Relaxed structures from a DFT study of these cases:
- SiH2Cl2 adsorbed on bare Si0.5Ge0.5(100), with buckled dimers (p(2×2))
- the reaction SiH2Cl2 → SiH2Cl* + Cl* on bare Si0.5Ge0.5(100), with buckled dimers (p(2×2))

They can include metastable forms and reference structures, such as a clean host or a free molecule. Learned potentials proposed many of the starting structures, and made any amorphous part.

A slab (Cl2Ge28H18Si29), relaxed in r2SCAN+rVV10 with the first 32 atoms held:
77
Lattice="11.0667 0 0 0 11.0667 0 0 0 27.5" pbc="T T F"
H 3.598 0.842 6.015
H 9.121 0.841 6.006
H 4.704 1.916 6.021
H 10.257 1.954 6.036
H 0.807 3.582 6.037
H 6.372 3.599 6.017
H 1.93 4.685 6.029
H 7.483 4.721 6.046
H 9.133 6.326 6.044
H 3.584 6.371 6
H 4.724 7.488 6.036
H 10.237 7.505 6.044
H 0.831 9.102 6.049
H 6.342 9.119 6.042
H 1.928 10.234 6.017
H 7.467 10.225 6.018
Ge 2.767 0 6.959
Ge 8.3 0 6.959
Si 0 2.767 6.959
Ge 5.533 2.767 6.959
Ge 2.767 5.533 6.959
Si 8.3 5.533 6.959
Si 0 8.3 6.959
Si 5.533 8.3 6.959
Si 1.383 1.383 8.343
Ge 6.917 1.383 8.343
Si 4.15 4.15 8.343
Ge 9.683 4.15 8.343
Si 1.383 6.917 8.343
Si 6.917 6.917 8.343
Ge 4.15 9.683 8.343
Ge 9.683 9.683 8.343
Si 2.707 2.829 9.669
Si 0.034 5.53 9.71
Ge 5.546 5.511 9.727
Ge 2.769 8.263 9.739
Si 8.246 8.318 9.687
Si 5.549 11.049 9.712
Ge 0.009 0.04 9.758
Ge 8.344 2.721 9.789
Ge 4.096 1.391 10.956
Ge 9.635 6.92 10.996
Si 1.398 9.679 11.046
Si 1.351 4.145 11.139
Si 6.966 4.15 11.076
Si 9.733 1.382 11.231
Ge 4.183 6.902 11.217
Ge 6.898 9.676 11.178
Si 2.773 11.05 12.336
Ge 5.522 2.751 12.377
Si 8.29 5.533 12.397
Ge 0.012 8.311 12.39
Si 0.003 2.797 12.58
Ge 2.695 5.538 12.613
Si 5.557 8.277 12.637
Ge 8.381 11.027 12.642
Si 1.412 1.291 13.784
Si 4.037 9.677 13.822
Ge 9.624 4.248 13.904
Si 7.059 6.914 13.909
Ge 7.04 1.533 13.993
Ge 4.157 4.106 13.956
Ge 1.343 7.058 13.991
Si 9.654 9.481 13.997
Si 5.002 0.554 14.6
Si 0.657 10.303 14.614
Si 6.283 4.865 14.686
Ge 3.242 2.147 15.111
Si 10.521 6.116 15.122
Ge 7.945 3.282 15.543
Ge 8.704 7.818 15.537
Ge 2.389 8.814 15.475
Cl 0.097 5.404 16.989
Si 2.959 2.477 17.449
H 1.563 2.822 17.792
Cl 4.192 4.031 17.999
H 3.387 1.266 18.185

A slab (Cl2Ge28H18Si29), relaxed in r2SCAN+rVV10 with the first 32 atoms held:
77
Lattice="11.0667 0 0 0 11.0667 0 0 0 27.5" pbc="T T F"
H 3.598 0.842 6.015
H 9.121 0.841 6.006
H 4.704 1.916 6.021
H 10.257 1.954 6.036
H 0.807 3.582 6.037
H 6.372 3.599 6.017
H 1.93 4.685 6.029
H 7.483 4.721 6.046
H 9.133 6.326 6.044
H 3.584 6.371 6
H 4.724 7.488 6.036
H 10.237 7.505 6.044
H 0.831 9.102 6.049
H 6.342 9.119 6.042
H 1.928 10.234 6.017
H 7.467 10.225 6.018
Ge 2.767 0 6.959
Ge 8.3 0 6.959
Si 0 2.767 6.959
Ge 5.533 2.767 6.959
Ge 2.767 5.533 6.959
Si 8.3 5.533 6.959
Si 0 8.3 6.959
Si 5.533 8.3 6.959
Si 1.383 1.383 8.343
Ge 6.917 1.383 8.343
Si 4.15 4.15 8.343
Ge 9.683 4.15 8.343
Si 1.383 6.917 8.343
Si 6.917 6.917 8.343
Ge 4.15 9.683 8.343
Ge 9.683 9.683 8.343
Si 2.709 2.826 9.676
Si 0.048 5.517 9.701
Ge 5.544 5.519 9.723
Ge 2.766 8.261 9.742
Si 8.246 8.317 9.684
Si 5.536 11.065 9.721
Ge 0.006 0.037 9.759
Ge 8.348 2.72 9.786
Ge 4.097 1.413 10.993
Ge 9.656 6.915 10.967
Si 1.416 9.697 11.047
Si 6.959 4.148 11.056
Si 9.735 1.385 11.235
Si 1.353 4.138 11.15
Ge 4.171 6.893 11.225
Ge 6.888 9.675 11.168
Si 8.319 5.518 12.344
Ge 5.554 2.78 12.408
Ge 0.023 8.301 12.357
Si 2.771 11.054 12.373
Si 0.033 2.759 12.595
Ge 2.723 5.495 12.637
Si 5.523 8.308 12.631
Ge 8.33 11.062 12.631
Si 6.974 6.822 13.802
Si 1.505 1.349 13.864
Ge 9.587 4.177 13.884
Si 9.729 9.58 13.909
Si 4.031 9.704 13.867
Ge 6.954 1.496 14.024
Ge 1.371 7.064 13.973
Ge 4.074 3.987 14.051
Si 0.734 10.36 14.63
Si 4.842 0.66 14.667
Si 6.21 4.774 14.673
Si 10.585 6.013 15.067
Ge 8.814 7.703 15.104
Ge 3.133 2.197 15.543
Ge 7.915 3.248 15.549
Ge 2.396 8.797 15.496
Cl 11.011 5.512 17.046
Cl 6.41 9.552 17.024
Si 8.031 8.276 17.263
H 7.533 7.079 17.979
H 9.037 8.99 18.083

A slab (Cl2Ge28H18Si29), relaxed in r2SCAN+rVV10 with the first 32 atoms held:
77
Lattice="11.0667 0 0 0 11.0667 0 0 0 27.5" pbc="T T F"
H 3.598 0.842 6.015
H 9.121 0.841 6.006
H 4.704 1.916 6.021
H 10.257 1.954 6.036
H 0.807 3.582 6.037
H 6.372 3.599 6.017
H 1.93 4.685 6.029
H 7.483 4.721 6.046
H 9.133 6.326 6.044
H 3.584 6.371 6
H 4.724 7.488 6.036
H 10.237 7.505 6.044
H 0.831 9.102 6.049
H 6.342 9.119 6.042
H 1.928 10.234 6.017
H 7.467 10.225 6.018
Ge 2.767 0 6.959
Ge 8.3 0 6.959
Si 0 2.767 6.959
Ge 5.533 2.767 6.959
Ge 2.767 5.533 6.959
Si 8.3 5.533 6.959
Si 0 8.3 6.959
Si 5.533 8.3 6.959
Si 1.383 1.383 8.343
Ge 6.917 1.383 8.343
Si 4.15 4.15 8.343
Ge 9.683 4.15 8.343
Si 1.383 6.917 8.343
Si 6.917 6.917 8.343
Ge 4.15 9.683 8.343
Ge 9.683 9.683 8.343
Si 2.71 2.828 9.67
Si 0.043 5.523 9.702
Ge 5.545 5.518 9.722
Ge 2.772 8.253 9.742
Si 8.241 8.326 9.684
Si 5.539 11.063 9.717
Ge 0.006 0.031 9.763
Ge 8.349 2.717 9.79
Ge 4.099 1.413 10.979
Ge 9.644 6.918 10.969
Si 1.421 9.685 11.046
Si 1.351 4.141 11.138
Si 6.955 4.145 11.057
Si 9.734 1.377 11.241
Ge 4.182 6.894 11.23
Ge 6.888 9.684 11.174
Ge 5.549 2.774 12.4
Si 8.28 5.551 12.353
Ge 11.062 8.316 12.382
Si 2.769 11.06 12.35
Si 0.047 2.759 12.58
Ge 2.735 5.475 12.627
Si 5.537 8.305 12.638
Ge 8.346 11.046 12.651
Si 1.494 1.327 13.848
Si 4.041 9.73 13.828
Ge 9.606 4.189 13.865
Si 7.014 6.883 13.856
Ge 6.966 1.518 14.002
Ge 4.068 3.963 14.048
Ge 1.445 7.064 14.008
Si 9.648 9.504 13.976
Si 6.186 4.833 14.633
Si 0.654 10.351 14.598
Si 4.881 0.641 14.723
Si 10.388 6.283 14.665
Ge 7.889 3.307 15.521
Ge 8.662 7.815 15.47
Ge 2.396 8.866 15.474
Ge 3.121 2.174 15.557
H 8.342 0.035 16.497
Cl 5.659 10.229 17.108
Si 7.574 10.757 17.706
H 8.109 9.624 18.473
Cl 7.438 1.321 18.915

A slab (Cl2Ge28H18Si29), relaxed in r2SCAN+rVV10 with the first 32 atoms held:
77
Lattice="11.0667 0 0 0 11.0667 0 0 0 27.5" pbc="T T F"
H 3.598 0.842 6.015
H 9.121 0.841 6.006
H 4.704 1.916 6.021
H 10.257 1.954 6.036
H 0.807 3.582 6.037
H 6.372 3.599 6.017
H 1.93 4.685 6.029
H 7.483 4.721 6.046
H 9.133 6.326 6.044
H 3.584 6.371 6
H 4.724 7.488 6.036
H 10.237 7.505 6.044
H 0.831 9.102 6.049
H 6.342 9.119 6.042
H 1.928 10.234 6.017
H 7.467 10.225 6.018
Ge 2.767 0 6.959
Ge 8.3 0 6.959
Si 0 2.767 6.959
Ge 5.533 2.767 6.959
Ge 2.767 5.533 6.959
Si 8.3 5.533 6.959
Si 0 8.3 6.959
Si 5.533 8.3 6.959
Si 1.383 1.383 8.343
Ge 6.917 1.383 8.343
Si 4.15 4.15 8.343
Ge 9.683 4.15 8.343
Si 1.383 6.917 8.343
Si 6.917 6.917 8.343
Ge 4.15 9.683 8.343
Ge 9.683 9.683 8.343
Si 2.707 2.83 9.67
Si 0.035 5.531 9.71
Ge 5.545 5.51 9.73
Ge 2.769 8.26 9.738
Si 8.248 8.318 9.688
Si 5.552 11.051 9.711
Ge 0.008 0.04 9.756
Ge 8.339 2.723 9.79
Ge 4.1 1.392 10.954
Ge 9.639 6.921 10.997
Si 1.394 9.672 11.04
Si 1.353 4.149 11.14
Si 6.961 4.147 11.084
Si 9.729 1.385 11.226
Ge 4.182 6.9 11.22
Ge 6.899 9.678 11.178
Si 2.776 11.04 12.316
Ge 5.51 2.752 12.395
Si 8.294 5.532 12.396
Ge 0.008 8.317 12.396
Si 0.001 2.799 12.569
Ge 2.689 5.544 12.623
Si 5.557 8.281 12.636
Ge 8.382 11.03 12.644
Si 1.424 1.292 13.74
Si 4.032 9.679 13.818
Ge 9.634 4.253 13.906
Si 7.071 6.927 13.904
Ge 7.039 1.531 14.003
Ge 4.158 4.123 13.984
Ge 1.344 7.075 14.001
Si 9.67 9.497 13.998
Si 4.996 0.554 14.604
Si 0.663 10.344 14.648
Si 6.304 4.875 14.673
Ge 3.226 2.145 15.098
Si 10.514 6.131 15.127
Ge 7.951 3.288 15.536
Ge 8.706 7.839 15.534
Ge 2.396 8.828 15.493
Cl 0.059 5.412 17.002
Cl 0.603 1.396 17.417
Si 2.513 2.191 17.372
H 2.451 3.564 17.917
H 3.37 1.33 18.219

A slab (Cl2Ge28H18Si29), relaxed in r2SCAN+rVV10 with the first 32 atoms held:
77
Lattice="11.0667 0 0 0 11.0667 0 0 0 27.5" pbc="T T F"
H 3.598 0.842 6.015
H 9.121 0.841 6.006
H 4.704 1.916 6.021
H 10.257 1.954 6.036
H 0.807 3.582 6.037
H 6.372 3.599 6.017
H 1.93 4.685 6.029
H 7.483 4.721 6.046
H 9.133 6.326 6.044
H 3.584 6.371 6
H 4.724 7.488 6.036
H 10.237 7.505 6.044
H 0.831 9.102 6.049
H 6.342 9.119 6.042
H 1.928 10.234 6.017
H 7.467 10.225 6.018
Ge 2.767 0 6.959
Ge 8.3 0 6.959
Si 0 2.767 6.959
Ge 5.533 2.767 6.959
Ge 2.767 5.533 6.959
Si 8.3 5.533 6.959
Si 0 8.3 6.959
Si 5.533 8.3 6.959
Si 1.383 1.383 8.343
Ge 6.917 1.383 8.343
Si 4.15 4.15 8.343
Ge 9.683 4.15 8.343
Si 1.383 6.917 8.343
Si 6.917 6.917 8.343
Ge 4.15 9.683 8.343
Ge 9.683 9.683 8.343
Si 2.711 2.827 9.674
Si 0.044 5.524 9.701
Ge 5.545 5.517 9.723
Ge 2.772 8.254 9.739
Si 8.241 8.327 9.687
Si 5.539 11.061 9.717
Ge 0.006 0.033 9.764
Ge 8.349 2.715 9.786
Ge 4.097 1.403 10.984
Ge 9.643 6.913 10.97
Si 1.42 9.681 11.044
Si 1.35 4.144 11.139
Si 6.954 4.136 11.053
Si 9.731 1.38 11.241
Ge 4.184 6.902 11.227
Ge 6.89 9.691 11.178
Si 8.28 5.54 12.347
Ge 5.535 2.776 12.401
Ge 11.05 8.328 12.379
Si 2.767 11.049 12.359
Si 0.036 2.768 12.58
Ge 2.728 5.493 12.62
Si 5.542 8.308 12.638
Ge 8.339 11.063 12.659
Si 1.488 1.334 13.837
Si 7.034 6.885 13.832
Ge 9.599 4.194 13.88
Si 4.059 9.731 13.853
Ge 6.979 1.541 14.037
Ge 4.083 3.989 14.016
Ge 1.437 7.079 13.997
Si 9.643 9.517 13.983
Si 4.854 0.704 14.637
Si 0.646 10.368 14.612
Si 6.166 4.894 14.716
Si 10.377 6.299 14.65
Ge 3.123 2.197 15.512
Ge 8.657 7.822 15.47
Ge 2.39 8.871 15.477
Ge 7.894 3.325 15.574
H 2.731 5.523 16.491
Cl 5.39 6.453 17.116
Si 3.495 5.863 17.705
H 2.925 6.966 18.492
Cl 3.672 4.213 18.88

A slab (Cl2Ge28H18Si29), relaxed in r2SCAN+rVV10 with the first 32 atoms held:
77
Lattice="11.0667 0 0 0 11.0667 0 0 0 27.5" pbc="T T F"
H 3.598 0.842 6.015
H 9.121 0.841 6.006
H 4.704 1.916 6.021
H 10.257 1.954 6.036
H 0.807 3.582 6.037
H 6.372 3.599 6.017
H 1.93 4.685 6.029
H 7.483 4.721 6.046
H 9.133 6.326 6.044
H 3.584 6.371 6
H 4.724 7.488 6.036
H 10.237 7.505 6.044
H 0.831 9.102 6.049
H 6.342 9.119 6.042
H 1.928 10.234 6.017
H 7.467 10.225 6.018
Ge 2.767 0 6.959
Ge 8.3 0 6.959
Si 0 2.767 6.959
Ge 5.533 2.767 6.959
Ge 2.767 5.533 6.959
Si 8.3 5.533 6.959
Si 0 8.3 6.959
Si 5.533 8.3 6.959
Si 1.383 1.383 8.343
Ge 6.917 1.383 8.343
Si 4.15 4.15 8.343
Ge 9.683 4.15 8.343
Si 1.383 6.917 8.343
Si 6.917 6.917 8.343
Ge 4.15 9.683 8.343
Ge 9.683 9.683 8.343
Si 2.712 2.823 9.671
Si 0.041 5.519 9.698
Ge 5.549 5.514 9.727
Ge 2.767 8.262 9.739
Si 8.247 8.318 9.687
Si 5.541 11.06 9.717
Ge -0.001 0.041 9.762
Ge 8.349 2.719 9.792
Ge 4.098 1.402 10.981
Ge 9.646 6.902 10.975
Si 1.405 9.685 11.039
Si 1.348 4.137 11.134
Si 6.956 4.137 11.07
Ge 4.183 6.909 11.221
Ge 6.901 9.691 11.172
Si 9.729 1.386 11.253
Si 2.731 0.016 12.342
Ge 5.527 2.774 12.409
Si 8.276 5.547 12.374
Ge 11.017 8.344 12.353
Si 0.047 2.769 12.596
Ge 2.741 5.48 12.602
Si 5.556 8.302 12.63
Ge 8.345 11.049 12.666
Si 4.1 9.79 13.793
Si 1.502 1.34 13.854
Ge 9.593 4.179 13.9
Si 7.039 6.911 13.878
Ge 1.353 7.012 13.927
Ge 6.972 1.522 14.04
Ge 4.09 4.013 14.04
Si 9.7 9.521 13.954
Si 4.831 0.76 14.671
Si 6.198 4.877 14.668
Si 10.304 6.297 14.687
Si 0.444 10.626 14.998
Ge 2.25 8.967 15.1
Ge 3.097 2.25 15.534
Ge 8.656 7.89 15.495
Ge 7.879 3.31 15.559
Cl 11.057 0.091 16.966
Cl 4.392 6.882 17.068
Si 2.917 8.328 17.279
H 1.803 7.715 18.039
H 3.513 9.449 18.042

A slab (Cl2Ge28H18Si29), relaxed in r2SCAN+rVV10 with the first 32 atoms held:
77
Lattice="11.0667 0 0 0 11.0667 0 0 0 27.5" pbc="T T F"
H 3.598 0.842 6.015
H 9.121 0.841 6.005
H 4.704 1.916 6.021
H 10.257 1.954 6.036
H 0.807 3.582 6.037
H 6.372 3.599 6.017
H 1.93 4.685 6.029
H 7.483 4.721 6.046
H 9.133 6.326 6.044
H 3.584 6.371 6
H 4.724 7.489 6.036
H 10.237 7.505 6.044
H 0.831 9.102 6.049
H 6.342 9.119 6.042
H 1.928 10.234 6.017
H 7.467 10.225 6.018
Ge 2.767 0 6.959
Ge 8.3 0 6.959
Si 0 2.767 6.959
Ge 5.533 2.767 6.959
Ge 2.767 5.533 6.959
Si 8.3 5.533 6.959
Si 0 8.3 6.959
Si 5.533 8.3 6.959
Si 1.383 1.383 8.343
Ge 6.917 1.383 8.343
Si 4.15 4.15 8.343
Ge 9.683 4.15 8.343
Si 1.383 6.917 8.343
Si 6.917 6.917 8.343
Ge 4.15 9.683 8.343
Ge 9.683 9.683 8.343
Si 2.71 2.827 9.674
Si 0.042 5.524 9.702
Ge 5.544 5.52 9.722
Ge 2.772 8.254 9.739
Si 8.242 8.323 9.689
Si 5.54 11.062 9.717
Ge 0.009 0.032 9.763
Ge 8.35 2.717 9.786
Ge 4.098 1.406 10.982
Ge 9.649 6.917 10.978
Si 1.422 9.681 11.045
Si 1.351 4.146 11.139
Si 6.959 4.146 11.052
Si 9.73 1.377 11.238
Ge 4.182 6.9 11.229
Ge 6.885 9.683 11.177
Ge 5.54 2.785 12.394
Si 8.286 5.54 12.358
Ge 11.056 8.328 12.383
Si 2.772 11.053 12.357
Si 0.042 2.761 12.575
Ge 2.721 5.5 12.626
Si 5.534 8.305 12.646
Ge 8.34 11.05 12.65
Si 1.495 1.328 13.823
Ge 9.608 4.179 13.879
Si 7.023 6.884 13.858
Si 4.038 9.717 13.867
Ge 6.958 1.514 14.01
Ge 4.067 3.992 14.034
Ge 1.432 7.086 14.013
Si 9.656 9.51 13.964
Si 4.834 0.688 14.634
Si 6.181 4.849 14.657
Si 10.38 6.285 14.653
Si 0.616 10.408 14.688
Ge 3.113 2.192 15.51
Ge 7.883 3.3 15.523
Ge 8.672 7.819 15.471
Ge 2.379 8.868 15.527
H 8.222 11.028 16.508
Cl 10.93 0.749 17.111
Si 9.001 0.286 17.716
H 8.506 1.447 18.47
Cl 9.073 9.735 18.946
